Relaxed structures: Pm-3m MgAu(110) on Fm-3m TaN(100)

2 cells of MgAu(110) on 3 of TaN(100), with [001] along [011]; the film is strained by +1.2% and −4.6% in the plane and +2.3% along its normal. The learned potential PET-MAD placed the film on the substrate, for up to three pairs of terminations. DFT then relaxed up to 6 Å on each side of the interface, with the rest of the substrate held and the rest of the film rigid, and the same atoms of each slab alone.

The interface (10 Au, 10 Mg, 18 N and 18 Ta atoms), relaxed in r2SCAN+rVV10:
56
Lattice="3.1032 0 0 0 9.3095 0 0 0 38.4" pbc="T T F"
N 2.826 3.003 7.512
N 2.826 6.106 7.512
N 2.826 9.209 7.512
Ta 1.272 1.448 7.873
Ta 1.272 4.551 7.873
Ta 1.272 7.654 7.873
Ta 2.865 3.025 9.798
Ta 2.865 6.128 9.798
Ta 2.865 9.231 9.798
N 1.314 1.476 10.049
N 1.314 4.58 10.049
N 1.314 7.683 10.049
N 2.802 3.011 12.053
N 2.802 6.114 12.053
N 2.802 9.217 12.053
Ta 1.259 1.462 12.264
Ta 1.259 4.565 12.264
Ta 1.259 7.668 12.264
Ta 0.005 3.226 14.245
Ta 3.077 6.416 14.227
Ta 3.085 0.174 14.26
N 1.54 4.818 14.41
N 1.538 1.693 14.583
N 1.521 7.946 14.57
N 2.98 3.219 16.488
N 3.01 6.3 16.48
N 3.065 0.118 16.6
Ta 1.364 4.748 16.562
Ta 1.528 7.844 16.842
Ta 1.477 1.675 16.852
N 1.551 4.804 18.605
Ta 0.014 3.227 18.741
Ta 0.013 6.399 18.722
Ta 2.95 0.177 18.948
N 1.497 1.724 19.15
N 1.489 7.925 19.121
Au 3.103 4.829 21.341
Mg 1.541 2.438 21.392
Mg 1.541 7.222 21.363
Au 3.078 0.171 21.772
Au 3.1 2.51 23.783
Mg 1.55 4.816 23.783
Au 3.1 7.119 23.766
Mg 1.545 0.157 23.985
Au 3.099 0.154 26.191
Mg 1.547 2.481 26.191
Au 3.099 4.809 26.191
Mg 1.547 7.136 26.191
Mg 1.545 0.155 28.54
Au 3.096 2.482 28.537
Mg 1.545 4.81 28.54
Au 3.096 7.137 28.537
Au 3.097 0.154 30.806
Au 3.097 4.809 30.806
Mg 1.547 2.483 30.937
Mg 1.547 7.138 30.937

The strained slab of Pm-3m MgAu(110) alone (10 Au and 10 Mg atoms), relaxed in r2SCAN+rVV10:
20
Lattice="3.1032 0 0 0 9.3095 0 0 0 23.04" pbc="T T F"
Mg 1.353 2.322 6.778
Mg 1.353 6.976 6.778
Au 2.905 4.649 6.925
Au 2.904 9.303 6.922
Au 2.904 2.322 9.176
Mg 1.353 4.65 9.201
Au 2.904 6.977 9.176
Mg 1.353 9.304 9.199
Mg 1.353 2.325 11.525
Au 2.905 4.653 11.525
Mg 1.353 6.98 11.525
Au 2.905 9.307 11.525
Mg 1.351 -0.001 13.873
Au 2.902 2.326 13.87
Mg 1.351 4.654 13.873
Au 2.902 6.981 13.87
Au 2.904 4.653 16.139
Au 2.904 9.308 16.139
Mg 1.353 2.328 16.271
Mg 1.353 6.982 16.271
